Relaxed structures: amorphous Mo45B40Co10W5

A learned potential made each cell by melting and quenching, and DFT then relaxed it at 0 K.

A cell of the glass, with its volume free (40 B, 10 Co, 45 Mo and 5 W atoms), relaxed in r2SCAN:
100
Lattice="10.4416 0 0 0 10.4416 0 0 0 10.4416" pbc="T T T"
Mo 9.382 8.371 0.026
Mo 6.368 8.292 0.09
B 7.854 9.969 0.311
B 3.177 2.582 0.387
B 1.236 5.208 0.714
Mo 8.359 3.581 0.781
B 7.939 6.923 0.804
Co 4.002 0.758 1.004
Mo 5.441 2.824 1.056
Mo 0.88 2.888 1.131
Mo 0.954 0.012 1.332
Mo 3.365 4.705 1.41
B 4.85 9.278 1.377
Mo 9.639 5.717 1.491
B 3.066 9.11 1.501
B 9.017 10.084 1.536
Mo 6.54 5.453 1.648
Mo 1.694 7.085 1.949
Mo 6.569 0.261 1.97
B 10.08 8.745 2.092
Co 9.453 1.699 2.286
Mo 4.65 7.235 2.307
Mo 2.89 2.122 2.713
Mo 7.924 7.993 2.708
B 9.665 3.667 2.849
Co 1.344 4.489 3.12
B 5.222 1.751 3.164
B 10.082 7.397 3.175
Mo 7.317 2.835 3.278
B 0.562 2.653 3.436
Mo 4.096 9.96 3.367
B 3.027 5.851 3.453
B 0.976 0.985 3.569
Mo 1.351 9.199 3.584
B 6.448 6.477 3.691
Mo 9.231 10.249 3.713
W 4.475 3.966 3.829
B 6.559 4.776 3.763
Mo 8.675 5.509 3.902
B 3.055 7.614 3.915
B 2.447 0.457 4.694
W 1.006 6.392 4.683
Mo 6.552 0.542 4.758
Mo 5.35 8.131 4.769
B 2.655 4.775 4.892
B 7.507 8.965 4.923
Co 4.232 1.559 4.952
B 7.521 7.22 4.979
B 8.684 1.44 5.055
Mo 2.037 2.747 5.222
Mo 9.809 3.517 5.305
Mo 9.605 8.146 5.308
B 7.742 2.775 5.386
Co 3.538 6.367 5.509
B 4.421 10.079 5.598
Mo 0.335 0.546 5.741
Mo 6.321 5.523 5.839
Mo 2.294 8.661 5.861
Co 5.939 2.975 6.037
Co 8.454 10.128 6.25
B 7.807 4.035 6.607
Mo 9.167 5.963 6.645
B 4.159 2.406 6.805
Mo 1.359 4.92 6.807
B 4.869 6.979 6.837
B 0.816 7.11 6.846
Mo 2.772 0.629 7.013
Mo 4.125 4.544 7.238
Mo 7.002 7.906 7.156
Co 4.435 8.921 7.219
Mo 5.624 0.689 7.253
Mo 8.104 1.882 7.372
Co 0.674 2.408 7.477
B 2.622 2.849 7.505
B 10.018 0.658 7.912
Mo 0.379 9.052 7.883
B 5.922 6.066 8.043
Mo 2.847 6.987 8.161
B 2.536 9.254 8.205
B 8.982 7.627 8.267
Mo 9.271 3.972 8.418
Mo 6.293 3.823 8.573
B 5.123 7.666 8.614
B 5.927 9.329 8.577
W 8.171 9.773 8.558
Co 4.031 2.06 8.946
Mo 0.319 6.348 9.1
W 2.143 4.157 9.295
Mo 7.817 6.058 9.295
Mo 1.74 0.988 9.444
B 7.827 2.542 9.462
B 0.342 2.767 9.453
Mo 4.059 9.687 9.679
Mo 6.381 0.929 9.803
B 4.279 3.771 9.849
W 4.73 5.9 9.929
Mo 9.4 1.116 10.103
B 10.414 4.393 10.23
Mo 1.726 8.547 10.174
B 2.415 6.272 10.298

A cell of the glass, with its volume free (40 B, 10 Co, 45 Mo and 5 W atoms), relaxed in r2SCAN:
100
Lattice="10.4133 0 0 0 10.4133 0 0 0 10.4133" pbc="T T T"
Mo 5.609 2.52 0.127
Mo 3.24 6.194 0.145
Mo 6.027 7.179 0.116
Mo 7.725 4.732 0.199
B 9.942 5.171 0.266
Mo 0.029 9.144 0.481
Mo 2.492 9.688 0.531
Co 3.564 3.813 0.791
B 7.253 0.78 0.874
Co 9.921 3.155 0.985
B 1.217 1.233 1.198
B 1.79 2.969 1.196
B 7.752 2.477 1.272
B 4.074 7.986 1.276
Mo 7.813 8.954 1.337
Mo 5.291 9.84 1.311
B 1.549 7.433 1.44
Mo 9.319 0.886 1.747
Mo 5.266 5.225 1.834
Mo 9.506 6.936 1.849
Mo 1.225 5.082 1.906
B 9.29 4.745 1.994
W 3.439 1.367 2.134
B 6.703 3.572 2.092
B 5.004 3.049 2.287
Co 1.175 10.318 2.687
Mo 3.21 6.601 2.985
Mo 5.72 7.87 3.017
Mo 0.918 2.438 3.18
Mo 7.428 5.584 3.205
B 5.445 1.718 3.338
B 7.908 7.897 3.344
Mo 3.182 9.164 3.295
B 4.897 0.052 3.436
Mo 8.296 2.802 3.507
Mo 3.301 3.818 3.538
Mo 0.934 7.624 3.639
Mo 7.119 10.406 3.579
Mo 9.543 9.348 3.743
B 9.706 1.166 4.031
B 5.096 5.915 4.009
W 10.076 4.775 4.102
B 1.796 5.345 4.226
Mo 5.7 3.778 4.545
B 6.561 1.808 4.789
B 2.493 2.015 4.766
B 4.393 7.355 4.815
Co 4.3 1.338 4.981
Mo 8.983 6.808 5.038
B 10.014 2.719 5.085
Co 5.145 9.183 5.122
W 0.99 0.46 5.32
Co 1.577 3.677 5.502
B 6.314 0.312 5.727
Mo 2.632 8.405 5.824
B 0.087 8.59 5.767
W 7.785 8.921 5.774
B 3.794 3.182 5.919
Mo 3.532 5.513 5.85
Mo 6.22 6.43 5.856
Mo 8.529 1.208 5.978
Mo 7.962 4.367 6.029
Mo 0.923 6.375 6.083
B 5.357 4.438 6.765
B 4.431 7.585 6.85
W 5.781 2.114 7.043
B 8.098 6.719 7.172
B 9.618 7.745 7.152
Mo 4.362 10.133 7.176
B 6.993 0.007 7.291
B 0.118 0.781 7.318
Mo 2.438 1.853 7.32
Mo 10.237 2.963 7.347
B 7.876 2.773 7.445
B 1.724 4.44 7.385
Mo 6.402 8.22 7.88
Mo 1.454 9.479 7.874
Mo 9.956 5.631 8.137
Mo 2.379 6.563 8.213
Mo 9.018 9.747 8.176
B 8.434 4.067 8.34
Co 4.958 6.068 8.255
Mo 3.832 3.804 8.458
Co 6.464 4.101 8.471
B 7.044 6.062 8.556
B 4.372 1.511 8.737
B 0.275 7.851 8.696
B 2.976 0.255 8.941
Mo 4.083 8.536 9.229
Mo 6.315 0.022 9.361
Mo 0.31 1.213 9.496
Mo 8.159 2.093 9.465
B 9.683 3.744 9.496
Mo 8.614 7.427 9.518
Mo 1.448 4.138 9.612
B 5.25 4.885 9.974
Co 2.674 1.889 10.092
B 8.582 0.017 10.19
Co 0.722 6.672 10.218
B 4.207 0.6 10.257

A cell of the glass, with its volume free (40 B, 10 Co, 45 Mo and 5 W atoms), relaxed in r2SCAN:
100
Lattice="10.3929 0 0 0 10.3929 0 0 0 10.3929" pbc="T T T"
Mo 4.038 4.343 0.009
B 9.857 1.997 0.226
B 0.204 3.583 0.416
B 8.991 6.519 0.485
B 4.137 8.185 0.46
Mo 5.762 2.288 0.626
B 3.676 1.37 0.692
Mo 2.569 6.545 0.741
Mo 7.857 8.641 0.66
B 6.328 4.516 0.937
Mo 7.947 1.035 0.95
W 0.404 8.062 1.016
Mo 1.515 1.864 1.052
Mo 5.347 9.926 1.322
Mo 5.291 6.665 1.522
B 10.073 5.972 1.792
B 1.418 10.047 1.809
B 3.004 0.477 2.048
B 7.323 3.333 2.044
W 1.596 4.381 2.159
B 3.767 4.839 2.157
Mo 7.799 5.664 2.236
Co 3.836 2.597 2.347
Mo 9.585 3.141 2.404
B 6.89 7.89 2.489
Mo 2.973 8.595 2.524
Mo 9.874 0.119 2.643
Co 6.251 1.759 2.993
Co 1.031 6.714 3.152
B 8.259 1.456 3.272
Mo 5.632 4.352 3.294
Mo 9.093 7.739 3.314
B 5.13 8.568 3.311
B 0.829 8.774 3.273
B 9.776 5.295 3.373
Mo 7.182 9.83 3.491
Mo 1.666 1.864 3.652
Mo 3.496 6.381 3.683
Mo 4.349 0.278 3.781
B 9.838 1.918 4.218
B 4.76 2.433 4.248
Mo 6.253 7.124 4.411
Mo 3.022 3.921 4.467
Co 1.855 10.06 4.644
Mo 7.761 3.062 4.701
B 10.19 9.313 4.668
B 10.253 6.206 4.838
B 1.599 5.629 4.955
Mo 0.183 3.902 5.067
B 4.996 5.493 5.131
Co 3.882 8.553 5.089
B 5.906 1.437 5.17
W 8.112 5.5 5.199
Mo 8.73 0.463 5.359
W 1.365 7.8 5.486
Mo 6.147 9.64 5.921
Mo 8.635 7.961 5.973
Mo 3.41 1.324 6.06
Mo 5.303 3.631 6.113
Mo 0.803 1.593 6.387
Mo 3.307 6.023 6.445
B 9.169 2.657 6.514
B 2.241 9.616 6.649
Co 7.122 1.719 6.835
B 4.962 7.838 6.767
B 5.356 1.019 6.904
Co 2.421 3.623 6.925
Co 6.158 6.136 6.873
B 3.226 8.096 6.951
W 0.167 5.92 7.112
Mo 10.321 9.575 7.14
B 7.978 10.049 7.289
B 8.157 6.288 7.527
Mo 7.688 4.056 7.608
Mo 4.103 9.819 7.95
B 3.798 4.554 8.068
Mo 6.81 8.224 8.162
B 1.787 10.377 8.196
Mo 0.183 3.598 8.329
B 5.489 4.848 8.321
Mo 9.053 1.418 8.42
Mo 4.926 2.544 8.398
Mo 1.664 7.889 8.502
Co 2.163 5.347 8.768
B 9.076 5.381 8.876
Mo 4.354 6.95 8.934
Mo 9.432 7.606 8.93
B 8.576 9.656 8.937
Mo 6.502 0.23 9.026
Mo 2.488 1.936 8.974
B 7.15 2.362 9.159
B 6.287 3.911 9.574
Mo 6.962 6.067 9.682
B 4.472 0.737 9.773
Mo 0.133 10.238 10.003
B 5.741 8.322 10.117
B 1.756 3.994 10.181
Co 0.262 5.539 10.246
Mo 2.732 9.768 10.336
Mo 8.399 3.751 10.389

A cell of the glass, with its volume free (40 B, 10 Co, 45 Mo and 5 W atoms), relaxed in r2SCAN:
100
Lattice="10.4314 0 0 0 10.4314 0 0 0 10.4314" pbc="T T T"
Mo 9.686 3.944 0.146
Mo 0.674 8.557 0.07
Mo 3.64 5.136 0.26
Mo 7.399 5.637 0.441
Mo 1.206 6.047 0.391
B 9.024 1.912 0.566
Mo 0.464 0.672 0.712
B 5.732 0.013 0.907
Mo 8.07 0.024 1.141
B 2.709 0.841 1.089
Mo 4.412 2.188 1.163
Mo 3.3 7.683 1.172
Mo 6.262 8.252 1.241
Mo 1.873 3.236 1.275
B 5.472 4.16 1.396
B 2.223 9.682 1.377
Mo 7.227 2.782 1.509
Mo 9.43 6.803 1.632
Co 5.193 6.059 1.868
B 9.858 9.021 1.914
B 0.246 4.744 2.054
B 8.443 4.645 2.326
B 6.214 0.894 2.355
B 3.917 4.122 2.353
Mo 9.723 2.54 2.639
B 6.602 4.65 2.614
B 8.328 8.561 2.649
Mo 4.184 10.128 2.576
Mo 2.278 5.731 2.865
Mo 1.833 0.988 3.137
Mo 1.427 8.666 3.225
B 1.083 3.802 3.318
Mo 7.313 6.586 3.333
B 7.634 1.308 3.377
Co 6.751 9.622 3.398
Mo 5.443 2.636 3.648
Mo 4.54 7.76 3.562
Mo 9.505 10.218 3.776
Co 2.932 3.356 3.933
Mo 9.907 5.429 4.081
Mo 4.955 5.234 4.27
Mo 7.734 3.602 4.397
B 1.21 6.875 4.609
B 2.883 9.726 4.577
B 8.82 1.69 4.65
B 3.041 6.7 4.738
Mo 3.827 1.286 5.05
W 0.494 2.516 5.065
B 6.145 7.361 5.144
Mo 8.325 8.233 5.127
B 0.16 8.567 5.12
Co 1.159 10.424 5.494
Mo 6.897 0.623 5.576
Mo 4.892 9.309 5.568
B 4.184 3.531 5.696
Mo 2.255 4.923 5.725
B 0.221 4.557 5.881
B 9.047 4.311 6.201
Mo 7.387 5.843 6.183
B 5.46 4.641 6.295
Mo 2.161 8.065 6.302
B 2.935 10.188 6.406
Mo 10.302 6.656 6.486
Co 8.77 2.182 6.634
Mo 4.482 6.709 6.595
Mo 9.428 9.827 6.857
B 0.375 1.326 6.987
Mo 5.841 2.56 6.994
Mo 2.704 2.166 7.096
Mo 6.594 8.562 7.333
B 8.559 7.56 7.485
Mo 4.679 0.337 7.741
W 0.313 3.645 7.797
W 3.852 4.424 7.93
B 6.02 5.247 7.863
B 4.314 8.501 7.986
Co 1.754 5.74 8.196
Mo 1.538 9.957 8.16
W 7.569 0.505 8.287
Mo 8.11 4.082 8.303
B 1.032 7.592 8.334
B 1.073 1.603 8.51
B 7.328 6.359 8.485
B 10.002 8.471 8.465
B 4.389 2.244 8.859
Co 2.897 7.582 9.042
Co 9.546 1.731 9.061
Mo 9.612 6.27 9.103
B 9.563 10.036 9.325
B 1.759 4.234 9.546
W 5.334 6.961 9.457
Co 2.666 1.364 9.63
Mo 5.868 3.788 9.631
Mo 8.034 8.345 9.611
B 6.136 9.609 9.667
Co 5.998 1.272 9.845
B 7.765 2.41 9.812
B 0.965 2.672 9.763
B 3.329 3.214 9.794
Mo 3.919 9.714 10.159

A cell of the glass, with its volume free (40 B, 10 Co, 45 Mo and 5 W atoms), relaxed in r2SCAN:
100
Lattice="10.4035 0 0 0 10.4035 0 0 0 10.4035" pbc="T T T"
B 10.27 2.455 0.024
Mo 6.266 6.854 0.012
Mo 6.736 2.311 0.252
Mo 1.642 6.554 0.261
Mo 9.242 0.535 0.52
Mo 1.743 1.591 0.451
Mo 4.696 4.663 0.553
B 3.833 6.713 0.788
Mo 9.113 6.063 0.924
B 2.709 10.06 0.923
Mo 6.475 9.741 0.992
Mo 4.338 1.316 1.057
B 8.919 2.948 1.124
Mo 0.828 4.217 1.092
B 3.031 3.274 1.312
Co 10.209 8.411 1.387
B 0.984 10.045 1.497
W 7.255 4.505 1.676
B 10.27 2.192 1.923
B 4.147 9.674 2.101
Mo 2.416 8.123 2.19
Mo 7.781 7.783 2.443
Mo 5.16 7.435 2.518
B 8.313 9.987 2.454
Mo 2.983 5.317 2.553
Co 2.334 0.287 2.837
W 7.859 1.751 2.806
B 5.466 5.168 2.803
Mo 4.717 3.099 2.974
Co 9.488 3.892 2.957
Co 10.226 0.525 3.075
Mo 0.174 6.579 3.096
B 9.518 8.899 3.242
Mo 1.736 2.695 3.331
B 0.913 4.63 3.333
B 8.478 5.666 3.439
Mo 5.957 10.311 3.421
B 6.788 6.194 3.779
B 3.608 7.108 4.035
Mo 7.125 3.955 4.309
B 1.972 7.287 4.295
B 5.92 1.999 4.391
Mo 3.672 9.243 4.444
Mo 0.836 9.087 4.577
B 1.265 0.935 4.721
Mo 3.677 1.444 4.755
B 3.334 3.776 4.821
Mo 4.771 5.504 4.829
W 8.392 10.038 4.84
Co 1.944 5.321 4.95
Mo 8.795 7.445 4.965
B 7.421 1.822 5.082
Mo 9.643 2.169 5.15
Mo 6.048 8.068 5.161
Mo 9.987 4.787 5.366
B 0.674 6.978 5.553
Mo 5.746 0.371 6.032
B 0.28 0.341 6.096
Co 2.896 7.392 6.165
Mo 1.874 2.732 6.281
Mo 7.156 5.91 6.283
Mo 5.127 3.136 6.425
B 7.863 1.099 6.534
Mo 2.372 10.265 6.659
B 9.494 6.44 6.778
B 4.942 6.663 6.84
Mo 7.995 3.522 6.905
B 9.196 0.184 7.02
Mo 3.294 4.882 7.059
W 0.002 8.692 7.13
B 10.257 3.295 7.181
B 3.833 1.438 7.29
B 6.642 1.862 7.414
Mo 7.561 8.977 7.418
Mo 4.602 8.893 7.466
B 9.834 4.898 7.717
Mo 1.12 6.452 7.879
B 6.114 7.21 8.115
B 2.46 8.502 8.136
Mo 0.291 1.236 8.32
B 2.356 1.853 8.26
Co 5.675 5.108 8.308
Co 8.154 1.261 8.514
B 6.323 3.124 8.585
Mo 8.222 6.215 8.71
Mo 1.345 3.844 8.812
Mo 3.735 6.621 8.849
B 9.239 9.89 8.795
Mo 5.581 0.593 8.884
Co 3.047 0.22 9.083
Mo 4.013 2.94 9.14
B 6.234 8.775 9.245
Mo 8.834 3.647 9.412
B 10.311 5.477 9.536
B 7.559 10.092 9.522
B 10.161 7.263 9.66
B 6.76 4.547 9.832
W 0.999 9.214 9.761
Co 8.502 8.385 10.038
Mo 4.152 8.767 10.345

A cell of the glass, with its volume free (40 B, 10 Co, 45 Mo and 5 W atoms), relaxed in r2SCAN:
100
Lattice="10.413 0 0 0 10.413 0 0 0 10.413" pbc="T T T"
B 3.033 10.212 0.042
Mo 3.983 3.101 0.076
Mo 5.202 0.722 0.276
B 8.937 0.478 0.601
Co 1.934 1.459 0.68
Mo 10.097 2.531 0.711
Co 5.982 4.69 0.738
Mo 7.12 7.126 0.804
Mo 7.446 2.156 0.912
B 0.173 7.958 0.907
Mo 0.576 5.73 1.028
Mo 8.543 4.874 1.108
Mo 3.282 5.762 1.054
Mo 4.519 8.623 1.392
B 5.427 2.723 1.591
B 5.273 6.313 1.827
Mo 0.171 9.964 1.755
W 7.233 9.688 1.971
Mo 3.106 0.336 2.44
B 6.665 3.53 2.436
Mo 1.92 3.558 2.423
Co 9.305 7.436 2.404
Mo 1.821 7.888 2.442
B 5.371 0.447 2.478
B 8.883 0.984 2.468
B 5.995 7.636 2.796
Co 0.643 1.67 2.955
Mo 4.482 4.181 3.015
B 2.226 5.707 3.138
Mo 8.829 3.149 3.271
Mo 7.039 5.633 3.292
B 7.575 7.816 3.384
Mo 0.008 5.168 3.63
B 10.388 8.439 3.712
Mo 4.179 6.753 3.804
B 3.128 8.852 3.942
B 4.688 1.135 3.97
Mo 6.944 1.341 3.964
B 6.522 3.624 4.2
Mo 5.353 9.372 4.239
B 9.591 1.19 4.259
Mo 8.589 9.582 4.289
Mo 1.183 10.162 4.417
Mo 2.914 2.252 4.703
B 3.379 0.022 4.751
B 5.208 2.646 4.847
Mo 1.41 7.196 4.897
Mo 9.02 6.892 5.055
Mo 2.545 4.818 5.234
B 8.622 2.093 5.444
Mo 0.429 2.818 5.412
Mo 8.334 4.356 5.444
Mo 6.388 7.316 5.432
B 10.301 8.734 5.492
Co 5.568 4.82 5.602
Mo 3.222 8.611 6.226
B 4.509 3.244 6.338
Mo 4.701 0.812 6.413
W 9.895 0.416 6.529
B 8.857 8.596 6.543
B 5.416 9.016 6.598
Mo 7.217 10.185 6.572
Mo 2 0.623 6.798
Mo 6.768 2.581 6.813
Mo 0.026 5.154 6.896
B 1.979 6.593 6.867
B 9.121 2.752 7.027
B 5.74 6.165 7.215
Co 7.589 5.581 7.324
Co 3.768 5.89 7.308
B 8.988 6.951 7.318
B 4.872 7.607 7.444
Mo 2.778 3.338 7.593
Mo 0.547 8.278 7.65
B 8.919 9.499 8.058
B 3.039 7.62 8.202
Mo 7.072 7.954 8.165
B 6.131 0.862 8.269
Mo 0.454 2.543 8.448
W 5.472 4.319 8.42
B 2.378 9.48 8.413
B 4.801 2.057 8.45
Mo 4.58 9.417 8.711
W 8.434 1.135 8.798
Co 3.066 1.133 8.948
Mo 1.609 5.893 8.908
Mo 8.193 3.746 9.019
B 6.371 2.356 9.189
B 3.503 4.894 9.227
Co 9.109 6.224 9.215
Mo 0.49 0.12 9.388
B 7.031 5.673 9.491
Mo 4.872 6.783 9.635
B 10.205 4.458 9.696
B 0.173 7.403 9.743
Mo 8.837 8.806 10.144
Co 1.762 3.793 10.191
W 2.225 8.141 10.244
B 6.304 9.013 10.209
B 7.312 0.095 10.362
